Relaxed surfaces of LaBa2O3C10 (P21/c)

Miller indices refer to the conventional cell with roughly a = 8.5 Å, b = 12.4 Å, c = 8.6 Å, beta = 90.3°. A slab's termination, or an adsorbate's site, needn't be the most stable one. Unless it was free, the lattice is the bulk crystal's, which may come from another functional.

A (100) slab (16 Ba, 80 C, 8 La and 24 O atoms), relaxed in r2SCAN with the first 58 atoms held:
128
Lattice="8.6242 0 0 0 12.4485 0 0 0 29.9641" pbc="T T F"
O 1.186 7.22 11.97
O 5.498 11.453 11.97
O 5.309 7.183 12.149
O 3.25 9.248 12.102
O 7.562 9.424 12.102
O 0.996 11.49 12.149
O 7.628 0.959 12.281
O 1.063 3.024 12.327
O 5.375 3.2 12.327
O 3.316 5.265 12.281
O 3.126 0.995 12.46
O 7.439 5.229 12.46
La 1.071 1.019 13.345
La 5.383 5.205 13.345
Ba 1.089 9.304 13.394
Ba 5.401 9.369 13.394
Ba 5.391 1.002 13.528
Ba 1.078 5.222 13.528
C 2.419 0.622 16.448
C 6.731 5.602 16.448
C 6.016 6.848 16.437
C 6.731 8.094 16.449
C 2.419 10.579 16.449
C 1.704 11.825 16.437
C 3.86 0.623 16.484
C 6.73 0.624 16.53
C 8.172 0.623 16.492
C 0.262 1.868 16.466
C 1.703 1.868 16.454
C 4.574 1.869 16.505
C 6.015 1.87 16.517
C 2.419 3.113 16.451
C 3.859 3.112 16.454
C 6.731 3.111 16.451
C 8.171 3.112 16.454
C 0.262 4.355 16.505
C 1.703 4.355 16.517
C 4.574 4.356 16.466
C 6.015 4.356 16.454
C 2.418 5.601 16.53
C 3.86 5.601 16.492
C 8.172 5.601 16.484
C 0.262 6.847 16.483
C 1.703 6.847 16.518
C 4.574 6.847 16.475
C 2.418 8.092 16.512
C 3.86 8.092 16.5
C 8.172 8.093 16.462
C 0.263 9.336 16.513
C 1.703 9.337 16.516
C 4.575 9.336 16.513
C 6.015 9.335 16.516
C 3.86 10.579 16.462
C 6.73 10.581 16.512
C 8.172 10.581 16.5
C 0.262 11.826 16.475
C 4.574 11.826 16.483
C 6.015 11.826 16.518
C 2.594 0.623 7.91
C 4.034 0.623 7.914
C 6.906 0.623 7.95
C 8.347 0.623 7.948
C 0.439 1.868 7.924
C 1.877 1.868 7.912
C 4.751 1.867 7.915
C 6.189 1.868 7.924
C 2.594 3.112 7.896
C 4.034 3.112 7.898
C 6.906 3.112 7.896
C 8.346 3.112 7.898
C 0.439 4.357 7.915
C 1.877 4.356 7.924
C 4.751 4.356 7.924
C 6.189 4.357 7.912
C 2.593 5.601 7.95
C 4.034 5.601 7.948
C 6.906 5.601 7.91
C 8.346 5.602 7.914
C 0.438 6.847 7.915
C 1.877 6.846 7.943
C 4.751 6.846 7.94
C 6.19 6.847 7.908
C 2.593 8.092 7.938
C 4.034 8.092 7.937
C 6.906 8.093 7.893
C 8.347 8.093 7.897
C 0.439 9.336 7.923
C 1.877 9.337 7.923
C 4.751 9.337 7.923
C 6.189 9.336 7.923
C 2.594 10.58 7.893
C 4.035 10.58 7.897
C 6.906 10.58 7.938
C 8.347 10.58 7.937
C 0.439 11.826 7.94
C 1.878 11.826 7.908
C 4.75 11.826 7.915
C 6.189 11.826 7.943
Ba 7.546 7.226 10.905
Ba 3.234 11.446 10.905
Ba 3.223 3.079 11.037
Ba 7.535 3.145 11.037
La 3.242 7.243 11.087
La 7.554 11.43 11.087
Ba 7.394 7.229 19.362
Ba 3.082 11.444 19.362
Ba 3.047 3.073 19.472
Ba 7.359 3.151 19.472
La 3.031 7.252 19.535
La 7.343 11.421 19.535
O 1.006 7.222 20.535
O 5.319 11.451 20.535
O 5.123 7.178 20.564
O 3.069 9.249 20.606
O 7.381 9.424 20.606
O 0.811 11.495 20.564
O 7.43 0.963 20.734
O 3.118 5.261 20.734
O 0.885 3.033 20.801
O 5.197 3.191 20.801
O 2.966 0.995 20.956
O 7.279 5.23 20.956
La 0.884 1.01 21.745
La 5.196 5.214 21.745
Ba 0.911 9.334 21.861
Ba 5.223 9.339 21.861
Ba 5.22 1.019 22.018
Ba 0.908 5.205 22.018

A (120) slab (24 Ba, 120 C, 12 La and 36 O atoms), relaxed in r2SCAN with the first 76 atoms held:
192
Lattice="8.6242 0 0 0.3808 21.1294 0 0 0 30.6777" pbc="T T F"
La 1.262 6.585 12.625
Ba 5.581 6.428 12.719
Ba 3.413 9.665 12.929
Ba 7.725 9.703 12.982
C 0.453 3.089 13.142
C 1.894 3.119 13.119
C 4.764 3.082 13.147
C 8.553 13.646 13.147
C 7.112 13.675 13.127
C 6.205 3.054 13.168
C 2.799 13.608 13.174
C 4.24 13.64 13.152
O 3.63 19.335 13.513
O 1.253 8.588 13.646
O 7.942 19.439 13.655
O 5.565 8.692 13.788
C 2.609 3.844 14.133
C 4.955 14.387 14.149
C 6.397 14.419 14.127
C 4.05 3.815 14.154
C 6.92 3.779 14.182
C 8.362 3.809 14.159
C 0.642 14.381 14.153
C 2.084 14.352 14.174
Ba 1.47 18.324 14.319
Ba 5.782 18.362 14.372
Ba 3.234 0.47 14.582
La 7.553 0.312 14.676
C 0.452 4.563 15.15
C 1.894 4.573 15.143
C 7.112 15.143 15.141
C 8.553 15.132 15.148
C 4.764 4.533 15.173
C 6.206 4.523 15.181
C 2.799 15.09 15.177
C 4.24 15.101 15.17
O 5.879 20.741 15.217
O 3.506 9.946 15.429
O 1.377 20.618 15.351
O 7.629 9.78 15.505
La 5.574 9.051 16.007
C 2.609 5.309 16.147
C 4.049 5.306 16.148
C 6.921 5.308 16.145
C 8.361 5.306 16.148
Ba 1.269 8.914 16.129
Ba 7.736 12.216 16.202
C 0.644 15.823 16.182
C 2.084 15.821 16.185
C 4.956 15.823 16.183
C 6.396 15.82 16.184
La 3.431 12.078 16.323
O 1.376 11.349 16.825
O 5.499 11.183 16.901
O 7.628 0.512 16.979
O 3.126 0.388 17.114
C 2.799 16.606 17.149
C 0.452 5.997 17.182
C 1.893 5.987 17.189
C 4.765 6.029 17.161
C 6.206 6.039 17.153
C 4.241 16.597 17.157
C 7.111 16.557 17.188
C 8.553 16.567 17.18
Ba 5.771 20.659 17.748
La 1.452 20.817 17.655
Ba 3.223 2.767 17.959
Ba 7.535 2.806 18.012
C 2.085 17.351 18.148
C 2.608 6.711 18.203
C 4.05 6.742 18.182
C 8.363 6.748 18.177
C 6.921 6.778 18.156
C 0.643 17.321 18.172
C 4.955 17.314 18.176
C 6.396 17.285 18.198
Ba 7.92 17.212 7.439
Ba 3.594 17.264 7.41
O 1.457 16.263 7.809
O 5.738 16.108 8.003
O 7.804 4.938 8.309
O 3.44 4.59 8.382
C 7.373 20.292 8.459
C 8.67 20.289 8.464
C 3.056 20.176 8.563
C 4.362 20.178 8.563
C 1.999 9.518 8.719
C 5.034 9.505 8.734
Ba 5.649 3.805 8.787
C 0.715 9.472 8.76
C 6.32 9.463 8.769
Ba 1.272 3.778 8.86
C 0.844 21.094 9.32
C 6.575 21.103 9.312
Ba 3.449 6.828 9.428
C 2.806 10.428 9.439
C 4.23 10.425 9.443
C 2.269 21.056 9.356
C 5.151 21.06 9.351
C 7.118 10.395 9.478
C 8.539 10.394 9.477
La 7.756 6.772 9.567
O 7.823 16.65 9.918
O 3.688 16.811 9.911
C 6.921 0.792 10.236
C 8.362 0.788 10.24
O 5.751 5.892 10.224
Ba 1.465 15.647 10.183
La 5.754 15.854 10.169
C 2.61 0.761 10.268
C 4.049 0.764 10.265
C 0.643 11.325 10.279
C 2.079 11.334 10.271
C 4.956 11.339 10.268
C 6.392 11.334 10.272
O 1.15 5.862 10.395
C 0.457 1.568 11.207
C 1.89 1.575 11.204
C 4.769 1.576 11.202
C 6.201 1.567 11.206
C 2.803 12.19 11.164
C 4.233 12.2 11.156
C 7.116 12.205 11.151
C 8.546 12.19 11.164
Ba 7.949 18.795 11.176
La 3.613 18.666 11.264
O 5.655 17.706 11.813
O 1.601 17.812 11.826
O 7.836 7.392 11.916
O 3.308 7.294 12.022
C 2.614 2.38 12.131
C 4.046 2.37 12.139
C 4.959 12.953 12.129
C 6.391 12.964 12.121
C 6.925 2.325 12.174
C 8.358 2.332 12.168
C 0.648 12.921 12.153
C 2.078 12.911 12.161
O 3.437 12.724 18.515
O 1.057 1.706 18.734
O 7.727 12.854 18.82
O 5.382 1.897 18.874
C 6.203 7.515 19.143
C 2.806 18.072 19.143
C 0.456 7.481 19.169
C 1.89 7.464 19.182
C 4.769 7.499 19.155
C 4.235 18.048 19.164
C 7.116 18.009 19.195
C 8.546 18.034 19.172
Ba 1.272 11.557 19.289
Ba 5.56 11.624 19.394
C 2.61 8.266 20.138
C 4.051 8.274 20.131
C 6.922 8.291 20.116
C 8.363 8.284 20.122
C 0.643 18.84 20.117
C 4.956 18.838 20.121
C 6.394 18.822 20.134
C 2.085 18.852 20.108
O 3.299 3.466 20.408
Ba 3.429 14.704 20.356
La 7.742 14.431 20.469
O 7.427 3.371 20.58
O 1.247 13.598 20.739
O 5.642 13.75 20.806
C 4.246 19.765 20.942
C 0.462 9.109 21.046
C 2.822 19.717 20.979
C 7.106 19.747 20.955
C 8.529 19.702 20.988
La 5.381 2.46 21.081
C 1.895 9.109 21.051
C 4.766 9.107 21.053
C 6.201 9.101 21.054
Ba 1.066 2.353 21.244
La 3.242 5.402 21.502
C 5.019 20.762 21.594
C 6.339 20.756 21.598
Ba 7.533 5.521 21.796
C 6.985 10.027 21.814
C 8.305 10.043 21.801
C 2.662 10.077 21.786
C 3.995 10.061 21.794
C 0.723 20.534 21.777
C 2.002 20.537 21.778
O 5.195 4.611 22.197
O 1.282 4.826 22.185
O 7.898 13.681 22.67
La 1.31 12.705 22.816
O 3.239 13.655 22.839
Ba 5.55 12.722 23.086

A (110) slab (16 Ba, 80 C, 8 La and 24 O atoms), relaxed in r2SCAN with the first 48 atoms held:
128
Lattice="8.6242 0 0 0.1904 15.0943 0 0 0 29.252" pbc="T T F"
C 0.452 3.964 12.149
C 1.894 3.971 12.138
C 4.764 3.943 12.181
C 6.206 3.937 12.191
O 3.44 12.519 12.723
C 2.609 5 12.84
C 4.049 4.997 12.841
C 6.921 4.998 12.839
C 8.361 4.997 12.842
O 7.752 12.664 12.823
Ba 3.424 15.01 12.977
La 7.743 14.893 13.118
C 6.206 6.023 13.546
C 0.452 5.994 13.587
C 1.893 5.986 13.597
C 4.765 6.016 13.556
Ba 1.28 11.834 13.82
Ba 5.592 11.888 13.857
O 5.688 14.412 13.861
O 1.187 14.341 14.029
C 6.921 7.054 14.245
C 2.608 7.006 14.312
C 4.05 7.029 14.281
C 8.363 7.033 14.274
C 6.206 8.088 14.94
C 1.893 8.041 15.007
C 0.452 8.061 14.978
C 4.765 8.066 14.971
O 7.628 0.753 15.223
O 3.126 0.682 15.391
Ba 3.223 3.206 15.395
Ba 7.535 3.26 15.432
C 2.609 9.071 15.706
C 4.05 9.078 15.696
C 6.921 9.108 15.655
C 8.363 9.101 15.665
La 1.071 0.202 16.134
Ba 5.391 0.084 16.275
O 1.063 2.43 16.429
C 0.453 10.097 16.41
C 1.893 10.096 16.413
C 4.765 10.097 16.411
C 6.205 10.095 16.412
O 5.375 2.576 16.529
C 6.921 11.123 17.114
C 8.362 11.13 17.104
C 2.609 11.158 17.061
C 4.051 11.151 17.071
O 3.209 4.898 7.962
O 7.885 4.894 8.018
Ba 3.394 7.45 8.143
Ba 7.699 7.42 8.205
C 0.713 12.686 8.544
C 6.316 12.694 8.526
C 2.013 12.652 8.613
C 5.018 12.653 8.609
Ba 5.535 4.298 8.738
La 1.252 4.5 8.87
C 7.113 13.795 8.944
C 8.543 13.793 8.949
C 2.802 13.768 9.014
C 4.229 13.766 9.016
O 1.262 6.7 9.234
O 5.516 6.752 9.263
C 0.642 14.894 9.503
C 2.079 14.897 9.503
C 4.954 14.89 9.513
C 6.391 14.889 9.511
C 2.612 0.906 10.06
C 4.043 0.898 10.076
C 6.923 0.87 10.121
C 8.355 0.877 10.11
O 3.532 8.79 10.303
O 7.573 8.599 10.428
C 1.888 1.942 10.729
Ba 7.738 11.192 10.675
C 0.455 1.922 10.762
C 4.768 1.915 10.772
C 6.199 1.896 10.802
La 3.44 11.154 10.805
La 5.532 8.11 11.224
C 2.615 2.959 11.435
Ba 1.268 8.064 11.399
C 4.044 2.942 11.462
C 6.926 2.918 11.499
C 8.355 2.936 11.471
O 1.421 10.54 11.636
O 5.455 10.362 11.749
O 3.36 4.732 17.503
O 7.393 4.554 17.616
C 6.2 12.135 17.817
C 0.46 12.158 17.781
C 1.889 12.176 17.753
C 4.771 12.152 17.79
Ba 7.546 7.031 17.853
La 3.282 6.984 18.028
La 5.374 3.94 18.447
C 2.616 13.198 18.45
C 4.047 13.179 18.48
C 6.927 13.152 18.523
C 8.359 13.172 18.49
Ba 1.076 3.903 18.577
O 1.241 6.495 18.824
O 5.283 6.305 18.949
C 0.46 14.217 19.142
C 1.891 14.224 19.131
C 4.771 14.197 19.176
C 6.203 14.188 19.192
C 2.423 0.205 19.741
C 3.86 0.204 19.739
C 6.736 0.198 19.749
C 8.173 0.2 19.749
O 3.299 8.342 19.989
O 7.553 8.394 20.018
C 4.586 1.328 20.236
C 6.013 1.327 20.238
C 0.271 1.301 20.303
C 1.701 1.299 20.308
La 7.563 10.594 20.382
Ba 3.28 10.796 20.514
C 3.797 2.442 20.643
C 6.802 2.442 20.639
C 2.498 2.401 20.726
C 8.101 2.409 20.708
Ba 1.116 7.674 21.047
Ba 5.421 7.645 21.109
O 0.93 10.201 21.234
O 5.606 10.197 21.29

A (110) slab (24 Ba, 120 C, 12 La and 36 O atoms), relaxed in r2SCAN with the first 48 atoms held:
192
Lattice="8.6242 0 0 0.1904 15.0943 0 0 0 36.2922" pbc="T T F"
C 2.609 9.071 15.706
C 4.05 9.078 15.696
C 6.921 9.108 15.655
C 8.363 9.101 15.665
La 1.071 0.202 16.134
Ba 5.391 0.084 16.275
O 1.063 2.43 16.429
C 0.453 10.097 16.41
C 1.893 10.096 16.413
C 4.765 10.097 16.411
C 6.205 10.095 16.412
O 5.375 2.576 16.529
C 6.921 11.123 17.114
C 8.362 11.13 17.104
C 2.609 11.158 17.061
C 4.051 11.151 17.071
Ba 7.546 6.702 17.63
O 3.316 4.305 17.658
O 7.439 4.174 17.785
La 3.241 6.613 17.791
C 6.205 12.147 17.823
C 0.453 12.172 17.787
C 1.894 12.192 17.755
C 4.764 12.167 17.793
La 5.383 3.654 18.501
O 1.186 6.093 18.507
C 2.609 13.214 18.469
C 4.05 13.194 18.499
C 6.92 13.168 18.537
C 8.362 13.189 18.505
O 5.309 5.961 18.634
Ba 1.078 3.564 18.662
C 0.452 14.23 19.189
C 1.894 14.237 19.178
C 4.764 14.21 19.221
C 6.206 14.203 19.232
O 3.25 7.691 19.764
C 2.419 0.172 19.88
C 3.859 0.169 19.882
C 6.731 0.17 19.879
C 8.171 0.17 19.882
O 7.562 7.836 19.863
Ba 3.234 10.182 20.017
La 7.553 10.065 20.158
C 0.262 1.166 20.627
C 1.703 1.158 20.637
C 4.574 1.188 20.596
C 6.015 1.195 20.586
O 3.23 4.374 7.714
O 7.913 4.372 7.766
Ba 3.415 6.926 7.832
Ba 7.725 6.901 7.888
Ba 5.561 3.794 8.498
La 1.275 4.003 8.639
C 2.015 12.623 8.733
C 5.01 12.621 8.737
C 0.71 12.658 8.669
C 6.314 12.662 8.662
O 1.285 6.212 8.935
O 5.542 6.265 8.94
C 7.109 13.746 9.129
C 8.541 13.746 9.129
C 2.799 13.727 9.18
C 4.226 13.725 9.183
C 0.638 14.838 9.699
C 2.076 14.843 9.693
C 4.95 14.838 9.704
C 6.389 14.834 9.708
O 3.557 8.356 9.942
O 7.594 8.173 10.059
C 4.039 0.849 10.263
C 6.921 0.822 10.309
C 8.351 0.828 10.298
C 2.609 0.854 10.251
Ba 7.77 10.789 10.427
La 3.455 10.735 10.531
C 0.452 1.897 10.912
C 1.884 1.91 10.89
C 4.765 1.896 10.915
C 6.195 1.883 10.94
La 5.558 7.676 10.878
Ba 1.286 7.625 11.07
O 5.479 9.904 11.448
O 1.444 10.089 11.379
C 2.611 2.972 11.523
C 4.04 2.968 11.53
C 8.351 2.96 11.544
C 6.922 2.955 11.553
C 0.452 4.013 12.182
C 1.886 4.017 12.176
C 4.766 4.022 12.17
C 6.198 4.02 12.173
O 3.476 12.037 12.453
O 7.782 12.225 12.623
C 4.041 5.058 12.837
C 6.924 5.061 12.831
C 2.611 5.044 12.859
C 8.353 5.046 12.855
Ba 3.446 14.527 13.002
La 7.759 14.437 13.163
C 6.199 6.072 13.544
C 0.454 6.028 13.608
C 1.887 6.018 13.62
C 4.767 6.064 13.555
Ba 1.322 11.372 13.602
Ba 5.613 11.369 13.601
O 5.727 13.946 13.991
C 6.924 7.084 14.248
O 1.174 13.942 14.154
C 2.612 7.036 14.314
C 4.044 7.057 14.286
C 8.357 7.063 14.276
C 6.202 8.098 14.949
C 0.456 8.078 14.979
C 1.889 8.057 15.008
C 4.769 8.076 14.98
O 7.653 0.69 15.13
O 3.109 0.65 15.283
Ba 3.222 3.182 15.368
Ba 7.535 3.217 15.403
Ba 1.089 7.05 20.889
Ba 5.402 7.084 20.924
O 5.515 9.617 21.009
O 0.972 9.577 21.162
C 2.423 2.168 21.343
C 3.856 2.19 21.312
C 6.736 2.209 21.284
C 8.169 2.189 21.314
C 0.268 3.203 22.016
C 1.7 3.182 22.045
C 4.58 3.209 22.007
C 6.013 3.23 21.978
O 7.641 11.419 22.138
O 3.087 11.415 22.301
C 2.425 4.194 22.748
C 3.857 4.202 22.738
C 6.738 4.248 22.672
C 8.17 4.239 22.684
Ba 3.201 13.992 22.692
Ba 7.493 13.989 22.69
La 1.055 10.924 23.129
Ba 5.368 10.833 23.29
C 0.271 5.221 23.437
C 6.014 5.223 23.433
C 1.7 5.205 23.462
C 4.583 5.209 23.456
O 1.032 13.136 23.67
O 5.338 13.324 23.839
C 2.426 6.246 24.119
C 3.859 6.245 24.123
C 6.739 6.249 24.116
C 8.172 6.253 24.11
C 0.274 7.307 24.748
C 1.702 7.312 24.74
O 3.145 0.363 24.844
C 4.584 7.299 24.762
C 6.013 7.295 24.769
O 7.18 0.177 24.913
Ba 7.338 2.642 25.222
La 3.067 2.591 25.414
C 2.429 8.384 25.352
C 3.86 8.37 25.377
C 6.74 8.356 25.402
C 8.172 8.369 25.38
La 5.36 14.626 25.761
Ba 1.045 14.572 25.865
C 0.274 9.438 25.994
C 1.704 9.444 25.984
C 4.585 9.418 26.029
C 6.015 9.412 26.041
O 1.03 2.093 26.233
O 5.068 1.91 26.351
C 2.426 10.527 26.584
C 3.864 10.523 26.589
C 6.739 10.517 26.599
C 8.177 10.522 26.593
C 4.589 11.636 27.109
C 6.016 11.634 27.113
C 0.274 11.615 27.163
C 1.706 11.614 27.163
O 3.082 4.001 27.353
O 7.339 4.055 27.358
C 2.501 12.699 27.63
C 3.805 12.74 27.555
C 6.8 12.737 27.559
C 8.105 12.703 27.623
La 7.349 6.264 27.653
Ba 3.063 6.473 27.794
Ba 0.899 3.366 28.404
Ba 5.209 3.34 28.46
O 0.711 5.895 28.527
O 5.394 5.892 28.578

A (012) slab (24 Ba, 120 C, 12 La and 36 O atoms), relaxed in r2SCAN:
192
Lattice="8.5386 0 0 -0.1923 26.3477 0 0 0 27.9878" pbc="T T F"
O 8.365 6.918 7.592
O 8.296 13.648 7.552
Ba 1.763 18.876 8.153
La 6.971 12.299 8.31
Ba 6.739 25.498 8.274
C 4.272 2.667 8.373
La 1.229 5.671 8.363
C 3.872 9.252 8.398
C 4.567 15.838 8.421
C 4.033 22.422 8.382
C 4.139 3.881 8.599
C 3.984 10.472 8.589
C 4.535 17.066 8.589
C 4.064 23.647 8.59
O 7.942 23.576 8.847
C 4.328 0.195 8.97
O 0.268 3.66 9.006
C 3.853 6.771 8.981
C 4.378 13.359 8.979
O 0.611 17.049 8.984
C 4.267 19.959 8.975
O 7.956 10.389 9.096
Ba 1.14 14.606 9.24
C 4.351 1.564 9.262
C 3.875 8.141 9.271
Ba 7.169 8.072 9.326
C 4.443 14.719 9.277
C 4.11 21.31 9.267
Ba 7.165 21.456 9.543
Ba 1.316 1.763 9.754
C 4.135 4.504 9.86
C 4.035 11.092 9.852
C 4.442 17.678 9.863
C 4.082 24.265 9.86
C 4.039 5.917 10.086
C 4.167 12.501 10.084
C 4.337 19.087 10.091
O 0.437 19.709 10.132
C 4.106 25.678 10.084
O 7.887 26.299 10.343
O 0.343 6.29 10.42
O 7.981 12.878 10.359
C 4.339 2.117 10.629
C 3.975 8.699 10.633
C 4.342 15.284 10.639
C 4.095 21.872 10.635
La 7.886 17.612 10.705
Ba 0.855 24.256 10.753
C 4.242 3.53 10.903
C 4.007 10.116 10.902
C 4.366 16.697 10.911
C 4.086 23.283 10.907
Ba 7.428 4.398 10.981
La 0.514 10.939 10.976
C 4.124 6.368 11.443
C 4.138 12.951 11.442
C 4.239 19.531 11.448
C 4.119 26.126 11.446
O 0.087 15.784 11.645
C 4.335 1.182 11.712
C 4.074 7.77 11.709
C 4.213 14.354 11.711
C 4.145 20.935 11.714
O 8.242 22.184 11.695
O 8.136 9.075 11.85
O 0.215 2.347 11.967
C 4.255 4.007 12.255
C 4.051 10.593 12.251
C 4.297 17.172 12.256
C 4.069 23.759 12.256
La 0.995 20.472 12.408
La 7.551 0.59 12.537
C 4.206 5.419 12.514
C 4.098 12.002 12.514
C 4.245 18.581 12.52
C 4.086 25.172 12.517
Ba 0.963 7.186 12.636
Ba 7.276 13.862 12.577
O -0.063 18.554 12.839
C 4.325 1.655 13.058
C 4.099 8.244 13.055
O -0.013 11.74 13.139
C 4.22 14.825 13.059
C 4.098 21.406 13.061
O 0.04 25.153 13.191
C 4.322 3.065 13.321
C 4.051 9.65 13.319
C 4.287 16.227 13.325
C 4.037 22.813 13.324
O 8.105 5.205 13.512
C 4.209 5.89 13.855
C 4.147 12.47 13.858
Ba 1.158 16.487 13.904
C 4.198 19.049 13.863
Ba 7.229 23.017 13.871
C 4.065 25.642 13.859
C 4.282 0.706 14.128
Ba 1.117 3.33 14.117
C 4.148 7.299 14.124
Ba 7.189 9.86 14.084
C 4.199 13.878 14.13
C 4.138 20.458 14.133
O 0.241 21.143 14.476
C 4.309 3.534 14.664
C 4.059 10.12 14.662
C 4.295 16.698 14.668
C 4.024 23.283 14.667
O 8.307 1.195 14.797
O 8.36 14.607 14.849
C 4.249 4.942 14.927
C 4.126 11.523 14.929
C 4.247 18.103 14.933
C 4.022 24.692 14.929
O 8.409 7.794 15.149
Ba 1.07 12.485 15.411
Ba 7.384 19.162 15.352
C 4.26 1.175 15.471
C 4.101 7.767 15.468
C 4.249 14.346 15.473
C 4.14 20.929 15.474
La 0.795 25.757 15.451
La 7.352 5.875 15.58
C 4.278 2.589 15.731
C 4.049 9.176 15.732
C 4.296 15.755 15.737
C 4.091 22.34 15.733
O 8.132 24 16.02
O 0.21 17.273 16.138
O 0.105 4.164 16.293
C 4.201 5.413 16.273
O 8.259 10.564 16.343
C 4.133 11.994 16.276
C 4.272 18.577 16.278
C 4.011 25.166 16.276
C 4.228 0.222 16.542
C 4.108 6.817 16.539
C 4.209 13.397 16.546
C 4.222 19.98 16.545
La 7.832 15.409 17.012
Ba 0.918 21.95 17.007
C 4.26 3.064 17.081
C 3.981 9.65 17.077
C 4.339 16.231 17.086
C 4.104 22.818 17.085
Ba 7.491 2.092 17.234
La 0.461 8.736 17.283
C 4.005 11.064 17.348
C 4.252 4.476 17.353
C 4.372 17.649 17.355
C 4.007 24.231 17.358
O 0.459 0.048 17.644
O 0.366 13.47 17.629
O 8.004 20.058 17.568
C 4.241 0.669 17.904
O 7.909 6.638 17.856
C 4.009 7.261 17.897
C 4.18 13.847 17.904
C 4.307 20.431 17.901
C 4.265 2.083 18.128
C 3.904 8.67 18.124
C 4.312 15.256 18.136
C 4.212 21.844 18.128
Ba 7.03 24.584 18.234
Ba 1.181 4.892 18.444
C 4.237 5.038 18.721
C 3.904 11.629 18.711
Ba 7.207 11.742 18.748
C 4.471 18.207 18.717
Ba 1.178 18.276 18.662
C 3.995 24.784 18.726
O 0.39 15.959 18.892
C 4.079 6.389 19.013
O 7.735 9.299 19.004
C 3.969 12.989 19.009
C 4.493 19.577 19.007
O 8.079 22.687 18.982
C 4.018 26.152 19.018
O 0.404 2.772 19.14
C 4.282 2.701 19.397
C 3.811 9.281 19.398
C 4.362 15.876 19.399
C 4.208 22.467 19.388
C 4.313 3.926 19.606
C 3.779 10.51 19.567
C 4.474 17.096 19.59
La 7.118 20.677 19.624
C 4.075 23.681 19.615
Ba 1.607 0.85 19.713
La 1.375 14.049 19.677
Ba 6.583 7.472 19.835
O 0.05 12.7 20.436
O -0.019 19.43 20.396
